Relaxed structures from a DFT study of 1,2,4-triazole adsorbed on Co(0001), with a full layer of H in fcc hollows

They can include metastable forms and reference structures, such as a clean host or a free molecule. Learned potentials proposed many of the starting structures, and made any amorphous part.

A slab (C2Co64H19N3, net moment 115.7 μB), relaxed in r2SCAN+rVV10 with the first 32 atoms held:
88
Lattice="9.8533 0 0 -4.9267 8.5332 0 0 0 28" pbc="T T F"
Co 0 1.422 5
Co 2.463 1.422 5
Co 4.927 1.422 5
Co 7.39 1.422 5
Co -1.232 3.555 5
Co 1.232 3.555 5
Co 3.695 3.555 5
Co 6.158 3.555 5
Co -2.463 5.689 5
Co 0 5.689 5
Co 2.463 5.689 5
Co 4.927 5.689 5
Co -3.695 7.822 5
Co -1.232 7.822 5
Co 1.232 7.822 5
Co 3.695 7.822 5
Co 1.232 0.711 7.001
Co 3.695 0.711 7.001
Co 6.158 0.711 7.001
Co 8.622 0.711 7.001
Co 0 2.844 7.001
Co 2.463 2.844 7.001
Co 4.927 2.844 7.001
Co 7.39 2.844 7.001
Co -1.232 4.978 7.001
Co 1.232 4.978 7.001
Co 3.695 4.978 7.001
Co 6.158 4.978 7.001
Co -2.463 7.111 7.001
Co 0 7.111 7.001
Co 2.463 7.111 7.001
Co 4.927 7.111 7.001
Co -0.025 1.435 9.054
Co 2.439 1.436 9.055
Co 4.902 1.435 9.053
Co 7.366 1.435 9.052
Co -1.255 3.569 9.052
Co 1.208 3.57 9.054
Co 3.67 3.57 9.054
Co 6.133 3.569 9.05
Co -2.488 5.704 9.052
Co -0.024 5.703 9.053
Co 2.439 5.703 9.055
Co 4.9 5.703 9.053
Co -3.72 7.835 9.055
Co -1.256 7.836 9.054
Co 1.207 7.835 9.054
Co 3.67 7.835 9.055
Co 1.208 0.724 11.038
Co 3.673 0.724 11.039
Co 6.135 0.72 11.035
Co 8.597 0.724 11.037
Co -0.021 2.857 11.033
Co 2.44 2.858 11.039
Co 4.9 2.856 11.029
Co 7.367 2.855 11.026
Co -1.255 4.991 11.03
Co 1.209 4.99 11.035
Co 3.669 4.992 11.04
Co 6.133 4.993 11.026
Co -2.485 7.127 11.035
Co -0.024 7.125 11.038
Co 2.44 7.125 11.037
Co 4.901 7.125 11.039
H 6.137 2.138 11.944
H 4.904 4.28 11.95
H 7.363 4.275 11.937
H 2.444 0.01 11.965
H 4.908 0.013 11.967
H 7.369 0.017 11.966
H 9.83 0.011 11.966
H 1.212 2.146 11.964
H 3.673 2.142 11.963
H 8.605 2.144 11.952
H -0.019 4.275 11.954
H 2.445 4.277 11.967
H -1.252 6.415 11.958
H 1.207 6.412 11.962
H 3.676 6.408 11.971
H 6.14 6.416 11.956
H 5.395 5.188 14.526
N 6.312 3.36 14.615
N 6.278 4.709 14.607
H 8.001 2.118 14.713
C 7.612 3.124 14.685
N -1.453 4.23 14.719
C -2.331 5.213 14.665
H -2.117 6.27 14.664

A slab (C2Co64H19N3, net moment 115.7 μB), relaxed in r2SCAN+rVV10 with the first 32 atoms held:
88
Lattice="9.8533 0 0 -4.9267 8.5332 0 0 0 28" pbc="T T F"
Co 0 1.422 5
Co 2.463 1.422 5
Co 4.927 1.422 5
Co 7.39 1.422 5
Co -1.232 3.555 5
Co 1.232 3.555 5
Co 3.695 3.555 5
Co 6.158 3.555 5
Co -2.463 5.689 5
Co 0 5.689 5
Co 2.463 5.689 5
Co 4.927 5.689 5
Co -3.695 7.822 5
Co -1.232 7.822 5
Co 1.232 7.822 5
Co 3.695 7.822 5
Co 1.232 0.711 7.001
Co 3.695 0.711 7.001
Co 6.158 0.711 7.001
Co 8.622 0.711 7.001
Co 0 2.844 7.001
Co 2.463 2.844 7.001
Co 4.927 2.844 7.001
Co 7.39 2.844 7.001
Co -1.232 4.978 7.001
Co 1.232 4.978 7.001
Co 3.695 4.978 7.001
Co 6.158 4.978 7.001
Co -2.463 7.111 7.001
Co 0 7.111 7.001
Co 2.463 7.111 7.001
Co 4.927 7.111 7.001
Co -0.031 1.439 9.053
Co 2.434 1.439 9.052
Co 4.898 1.44 9.055
Co 7.36 1.44 9.055
Co -1.262 3.573 9.054
Co 1.202 3.574 9.052
Co 3.666 3.573 9.053
Co 6.129 3.574 9.055
Co -2.494 5.706 9.055
Co -0.031 5.706 9.054
Co 2.435 5.707 9.055
Co 4.897 5.706 9.055
Co -3.725 7.838 9.053
Co -1.262 7.839 9.054
Co 1.202 7.839 9.056
Co 3.666 7.84 9.055
Co 1.203 0.727 11.027
Co 3.671 0.727 11.031
Co 6.131 0.727 11.039
Co 8.591 0.728 11.04
Co -0.03 2.862 11.03
Co 2.437 2.862 11.029
Co 4.899 2.862 11.036
Co 7.361 2.861 11.038
Co -1.261 4.996 11.036
Co 1.204 4.997 11.033
Co 3.667 4.993 11.038
Co 6.13 4.995 11.039
Co -2.491 7.125 11.037
Co -0.029 7.128 11.04
Co 2.436 7.128 11.039
Co 4.899 7.126 11.038
H 2.439 0.014 11.948
H 1.211 2.146 11.94
H 4.904 0.015 11.965
H 7.368 0.016 11.971
H 9.824 0.014 11.958
H 3.672 2.15 11.952
H 6.13 2.148 11.964
H 8.594 2.146 11.962
H -0.023 4.286 11.951
H 2.437 4.283 11.956
H 4.899 4.281 11.966
H 7.366 4.279 11.964
H -1.258 6.417 11.967
H 1.206 6.415 11.964
H 3.671 6.412 11.966
H 6.134 6.419 11.969
H -0.649 1.246 14.589
H -3.422 8.358 14.647
C 1.452 0.902 14.671
N 0.296 1.588 14.656
N 2.469 1.741 14.717
N 0.533 2.916 14.683
C 1.856 2.953 14.722
H 2.392 3.888 14.756

A slab (C2Co64H19N3, net moment 115.2 μB), relaxed in r2SCAN+rVV10 with the first 32 atoms held:
88
Lattice="9.8533 0 0 -4.9267 8.5332 0 0 0 28" pbc="T T F"
Co 0 1.422 5
Co 2.463 1.422 5
Co 4.927 1.422 5
Co 7.39 1.422 5
Co -1.232 3.555 5
Co 1.232 3.555 5
Co 3.695 3.555 5
Co 6.158 3.555 5
Co -2.463 5.689 5
Co 0 5.689 5
Co 2.463 5.689 5
Co 4.927 5.689 5
Co -3.695 7.822 5
Co -1.232 7.822 5
Co 1.232 7.822 5
Co 3.695 7.822 5
Co 1.232 0.711 7.001
Co 3.695 0.711 7.001
Co 6.158 0.711 7.001
Co 8.622 0.711 7.001
Co 0 2.844 7.001
Co 2.463 2.844 7.001
Co 4.927 2.844 7.001
Co 7.39 2.844 7.001
Co -1.232 4.978 7.001
Co 1.232 4.978 7.001
Co 3.695 4.978 7.001
Co 6.158 4.978 7.001
Co -2.463 7.111 7.001
Co 0 7.111 7.001
Co 2.463 7.111 7.001
Co 4.927 7.111 7.001
Co 4.905 1.44 9.041
Co 7.365 1.441 9.042
Co -1.262 3.567 9.041
Co 1.208 3.576 9.037
Co 3.677 3.567 9.042
Co 6.135 3.568 9.043
Co -2.491 5.699 9.042
Co 4.908 5.699 9.044
Co -1.249 7.831 9.037
Co 3.666 7.831 9.039
Co 0.003 1.421 9.075
Co 2.414 1.42 9.077
Co -0.024 5.7 9.054
Co 2.44 5.701 9.053
Co 1.21 7.836 9.054
Co -3.717 7.866 9.079
Co 3.704 0.729 10.992
Co 6.135 0.72 11.041
Co 8.57 0.732 10.994
Co -0.047 2.883 10.996
Co 2.462 2.884 10.995
Co 4.902 2.854 11.029
Co 7.369 2.853 11.029
Co -1.25 4.996 11.039
Co 1.211 4.993 11.041
Co 3.671 4.994 11.037
Co 6.134 4.987 11.025
Co -2.474 7.093 11.001
Co -0.021 7.123 11.039
Co 2.442 7.122 11.04
Co 4.895 7.095 11.002
Co 1.207 0.732 11.403
H -1.226 2.133 11.946
H 3.648 2.127 11.94
H 1.21 2.32 11.912
H -3.71 6.436 11.944
H -2.34 8.457 11.91
H 4.762 8.458 11.919
H 4.919 0.012 11.963
H 7.362 0.013 11.96
H 6.138 2.142 11.958
H -0.025 4.284 11.965
H 2.453 4.29 11.964
H 4.905 4.275 11.956
H 7.37 4.275 11.951
H -1.252 6.409 11.971
H 1.21 6.412 11.968
H 3.676 6.403 11.968
N 1.22 0.735 13.622
H -3.614 7.24 13.836
H 1.136 2.716 14.312
N -3.651 8.124 14.331
C 1.185 1.668 14.561
C -3.654 8.409 15.641
N 1.215 1.183 15.823
H -3.615 7.653 16.409

A slab (C2Co64H19N3, net moment 115.7 μB), relaxed in r2SCAN+rVV10 with the first 32 atoms held:
88
Lattice="9.8533 0 0 -4.9267 8.5332 0 0 0 28" pbc="T T F"
Co 0 1.422 5
Co 2.463 1.422 5
Co 4.927 1.422 5
Co 7.39 1.422 5
Co -1.232 3.555 5
Co 1.232 3.555 5
Co 3.695 3.555 5
Co 6.158 3.555 5
Co -2.463 5.689 5
Co 0 5.689 5
Co 2.463 5.689 5
Co 4.927 5.689 5
Co -3.695 7.822 5
Co -1.232 7.822 5
Co 1.232 7.822 5
Co 3.695 7.822 5
Co 1.232 0.711 7.001
Co 3.695 0.711 7.001
Co 6.158 0.711 7.001
Co 8.622 0.711 7.001
Co 0 2.844 7.001
Co 2.463 2.844 7.001
Co 4.927 2.844 7.001
Co 7.39 2.844 7.001
Co -1.232 4.978 7.001
Co 1.232 4.978 7.001
Co 3.695 4.978 7.001
Co 6.158 4.978 7.001
Co -2.463 7.111 7.001
Co 0 7.111 7.001
Co 2.463 7.111 7.001
Co 4.927 7.111 7.001
Co -0.024 1.436 9.053
Co 2.44 1.437 9.054
Co 4.903 1.436 9.055
Co 7.365 1.437 9.055
Co -1.255 3.57 9.055
Co 1.208 3.569 9.054
Co 3.671 3.569 9.053
Co 6.134 3.569 9.054
Co -2.487 5.703 9.054
Co -0.024 5.704 9.055
Co 2.438 5.702 9.052
Co 4.903 5.702 9.052
Co -3.718 7.837 9.051
Co -1.255 7.837 9.055
Co 1.206 7.837 9.053
Co 3.671 7.837 9.051
Co 1.212 0.727 11.034
Co 3.67 0.725 11.037
Co 6.134 0.727 11.039
Co 8.597 0.727 11.03
Co -0.022 2.856 11.038
Co 2.44 2.858 11.039
Co 4.904 2.857 11.036
Co 7.366 2.858 11.039
Co -1.256 4.992 11.038
Co 1.208 4.99 11.036
Co 3.671 4.991 11.03
Co 6.138 4.989 11.032
Co -2.485 7.126 11.037
Co -0.024 7.125 11.04
Co 2.437 7.126 11.029
Co 4.905 7.125 11.024
H 9.839 0.016 11.942
H 3.676 6.417 11.938
H 6.14 6.411 11.949
H 2.438 0.009 11.967
H 4.908 0.013 11.966
H 7.367 0.011 11.954
H 1.212 2.143 11.966
H 3.674 2.147 11.964
H 6.139 2.146 11.966
H 8.602 2.147 11.962
H -0.02 4.278 11.963
H 2.442 4.278 11.961
H 4.907 4.278 11.952
H 7.371 4.277 11.965
H -1.253 6.413 11.967
H 1.209 6.408 11.961
N 2.835 7.046 14.636
H 1.92 7.46 14.562
N 3.933 7.831 14.627
H 2.468 4.941 14.703
N 4.498 5.64 14.73
C 3.183 5.748 14.692
C 4.905 6.935 14.687
H -3.911 7.231 14.7

A slab (C2Co64H19N3, net moment 115.5 μB), relaxed in r2SCAN+rVV10 with the first 32 atoms held:
88
Lattice="9.8533 0 0 -4.9267 8.5332 0 0 0 28" pbc="T T F"
Co 0 1.422 5
Co 2.463 1.422 5
Co 4.927 1.422 5
Co 7.39 1.422 5
Co -1.232 3.555 5
Co 1.232 3.555 5
Co 3.695 3.555 5
Co 6.158 3.555 5
Co -2.463 5.689 5
Co 0 5.689 5
Co 2.463 5.689 5
Co 4.927 5.689 5
Co -3.695 7.822 5
Co -1.232 7.822 5
Co 1.232 7.822 5
Co 3.695 7.822 5
Co 1.232 0.711 7.001
Co 3.695 0.711 7.001
Co 6.158 0.711 7.001
Co 8.622 0.711 7.001
Co 0 2.844 7.001
Co 2.463 2.844 7.001
Co 4.927 2.844 7.001
Co 7.39 2.844 7.001
Co -1.232 4.978 7.001
Co 1.232 4.978 7.001
Co 3.695 4.978 7.001
Co 6.158 4.978 7.001
Co -2.463 7.111 7.001
Co 0 7.111 7.001
Co 2.463 7.111 7.001
Co 4.927 7.111 7.001
Co 1.198 3.565 9.036
Co 3.674 3.567 9.04
Co -0.041 5.712 9.048
Co 2.438 5.71 9.034
Co -0.028 1.442 9.066
Co 2.438 1.424 9.051
Co 4.9 1.44 9.063
Co 7.365 1.436 9.058
Co -1.255 3.57 9.065
Co 6.132 3.571 9.065
Co -2.492 5.703 9.069
Co 4.911 5.709 9.054
Co -3.722 7.839 9.068
Co -1.26 7.837 9.066
Co 1.204 7.837 9.06
Co 3.669 7.838 9.062
Co 1.216 4.985 10.95
Co 3.675 0.723 11.046
Co 6.133 0.725 11.04
Co 8.598 0.725 11.041
Co 2.436 2.863 10.967
Co 7.367 2.857 11.035
Co 3.658 4.983 10.974
Co 2.442 7.113 11.048
Co 4.905 7.127 11.05
Co 1.202 0.733 11.051
Co 0 2.868 11.086
Co 4.888 2.869 11.065
Co -1.259 4.997 11.055
Co 6.126 4.994 11.061
Co -2.489 7.121 11.062
Co -0.031 7.13 11.051
H 1.231 6.4 11.94
H 2.442 0.014 11.973
H 4.911 0.011 11.983
H 7.371 0 11.965
H 9.819 0.014 11.977
H -1.237 2.147 11.973
H 6.125 2.15 11.969
H 1.224 2.192 12.004
H 3.666 2.17 11.967
H -0.007 4.273 11.981
H 4.876 4.27 11.986
H 7.364 4.28 11.974
H -1.243 6.413 12.003
H 3.644 6.398 11.951
H 6.129 6.409 12.003
H 3.169 3.402 13.596
H 0.767 4.271 13.683
C 2.821 4.336 14.012
N 1.548 4.725 14.165
H 4.556 5.425 14.414
N 3.554 5.326 14.503
C 1.579 6 14.656
H 0.7 6.601 14.812
N 2.8 6.389 14.889

A slab (C2Co64H19N3, net moment 98.7 μB), relaxed in rev-vdW-DF2 with the first 32 atoms held:
88
Lattice="9.8918 0 0 -4.9459 8.5665 0 0 0 28.1092" pbc="T T F"
Co 0 1.428 5.019
Co 2.473 1.428 5.019
Co 4.946 1.428 5.019
Co 7.419 1.428 5.019
Co -1.237 3.569 5.019
Co 1.237 3.569 5.019
Co 3.709 3.569 5.019
Co 6.182 3.569 5.019
Co -2.473 5.711 5.019
Co 0 5.711 5.019
Co 2.473 5.711 5.019
Co 4.946 5.711 5.019
Co -3.709 7.853 5.019
Co -1.237 7.853 5.019
Co 1.237 7.853 5.019
Co 3.709 7.853 5.019
Co 1.237 0.714 7.028
Co 3.709 0.714 7.028
Co 6.182 0.714 7.028
Co 8.656 0.714 7.028
Co 0 2.855 7.028
Co 2.473 2.855 7.028
Co 4.946 2.855 7.028
Co 7.419 2.855 7.028
Co -1.237 4.997 7.028
Co 1.237 4.997 7.028
Co 3.709 4.997 7.028
Co 6.182 4.997 7.028
Co -2.473 7.139 7.028
Co 0 7.139 7.028
Co 2.473 7.139 7.028
Co 4.946 7.139 7.028
Co -0.001 1.428 9.048
Co 2.472 1.428 9.049
Co 4.945 1.428 9.048
Co 7.418 1.427 9.046
Co -1.237 3.57 9.047
Co 1.236 3.57 9.048
Co 3.708 3.57 9.048
Co 6.181 3.57 9.046
Co -2.474 5.712 9.047
Co 0 5.712 9.048
Co 2.472 5.712 9.049
Co 4.944 5.712 9.047
Co -3.711 7.853 9.048
Co -1.237 7.853 9.048
Co 1.236 7.853 9.048
Co 3.708 7.853 9.048
Co 1.234 0.715 11.031
Co 3.708 0.714 11.031
Co 6.18 0.715 11.029
Co 8.653 0.714 11.029
Co -0.001 2.857 11.028
Co 2.471 2.857 11.031
Co 4.944 2.854 11.027
Co 7.416 2.854 11.024
Co -1.236 4.997 11.025
Co 1.234 4.997 11.03
Co 3.707 4.997 11.032
Co 6.18 4.998 11.024
Co -2.473 7.14 11.028
Co -0.001 7.14 11.03
Co 2.47 7.14 11.031
Co 4.944 7.139 11.031
H 6.176 2.142 11.949
H 8.652 2.142 11.944
H 4.942 4.285 11.948
H 7.412 4.284 11.936
H -1.24 6.43 11.948
H 6.18 6.428 11.949
H 2.469 0.001 11.953
H 4.942 0.003 11.954
H 7.414 0.006 11.954
H 9.885 0.003 11.954
H 1.23 2.146 11.954
H 3.706 2.143 11.953
H -0.005 4.284 11.952
H 2.469 4.287 11.955
H 1.228 6.427 11.954
H 3.705 6.426 11.955
H 5.493 4.774 14.621
N 6.75 3.143 14.688
C -1.811 3.156 14.732
N 6.461 4.467 14.682
C -2.297 5.202 14.715
H -2.285 6.288 14.709
H -1.235 2.235 14.75
N -1.244 4.396 14.751

A slab (C2Co64H19N3, net moment 100.6 μB), relaxed in vdW-DF2 with the first 32 atoms held:
88
Lattice="10.2031 0 0 -5.1016 8.8362 0 0 0 28.994" pbc="T T F"
Co 0 1.472 5.178
Co 2.55 1.472 5.178
Co 5.102 1.472 5.178
Co 7.652 1.472 5.178
Co -1.276 3.681 5.178
Co 1.276 3.681 5.178
Co 3.826 3.681 5.178
Co 6.377 3.681 5.178
Co -2.55 5.891 5.178
Co 0 5.891 5.178
Co 2.55 5.891 5.178
Co 5.102 5.891 5.178
Co -3.826 8.1 5.178
Co -1.276 8.1 5.178
Co 1.276 8.1 5.178
Co 3.826 8.1 5.178
Co 1.276 0.736 7.25
Co 3.826 0.736 7.25
Co 6.377 0.736 7.25
Co 8.928 0.736 7.25
Co 0 2.945 7.25
Co 2.55 2.945 7.25
Co 5.102 2.945 7.25
Co 7.652 2.945 7.25
Co -1.276 5.155 7.25
Co 1.276 5.155 7.25
Co 3.826 5.155 7.25
Co 6.377 5.155 7.25
Co -2.55 7.363 7.25
Co 0 7.363 7.25
Co 2.55 7.363 7.25
Co 5.102 7.363 7.25
Co -0.003 1.473 9.333
Co 2.548 1.474 9.334
Co 5.099 1.474 9.333
Co 7.65 1.472 9.331
Co -1.277 3.683 9.331
Co 1.273 3.683 9.333
Co 3.823 3.684 9.333
Co 6.373 3.683 9.33
Co -2.554 5.893 9.33
Co -0.001 5.893 9.332
Co 2.548 5.892 9.334
Co 5.097 5.893 9.332
Co -3.829 8.101 9.333
Co -1.278 8.101 9.333
Co 1.273 8.101 9.333
Co 3.823 8.101 9.333
Co 1.271 0.739 11.381
Co 3.823 0.738 11.381
Co 6.373 0.738 11.379
Co 8.923 0.739 11.38
Co -0.003 2.948 11.378
Co 2.546 2.948 11.381
Co 5.096 2.947 11.377
Co 7.647 2.945 11.371
Co -1.277 5.157 11.372
Co 1.271 5.156 11.38
Co 3.822 5.157 11.382
Co 6.37 5.158 11.371
Co -2.554 7.367 11.378
Co -0.004 7.367 11.38
Co 2.545 7.366 11.381
Co 5.097 7.366 11.381
H 7.641 4.422 12.248
H 2.543 0.003 12.274
H 5.094 0.005 12.273
H 7.645 0.008 12.274
H 10.193 0.004 12.274
H 1.266 2.215 12.274
H 3.818 2.213 12.272
H 6.368 2.212 12.264
H 8.921 2.213 12.265
H -0.009 4.421 12.267
H 2.544 4.423 12.274
H 5.095 4.424 12.27
H -1.284 6.634 12.267
H 1.265 6.632 12.273
H 3.819 6.63 12.275
H 6.371 6.631 12.27
N 6.694 4.73 15.138
H 5.75 5.083 15.077
H 8.78 2.384 15.223
C 8.252 3.323 15.2
N 6.92 3.374 15.151
N -1.318 4.542 15.215
C -2.329 5.404 15.173
H -2.258 6.479 15.162
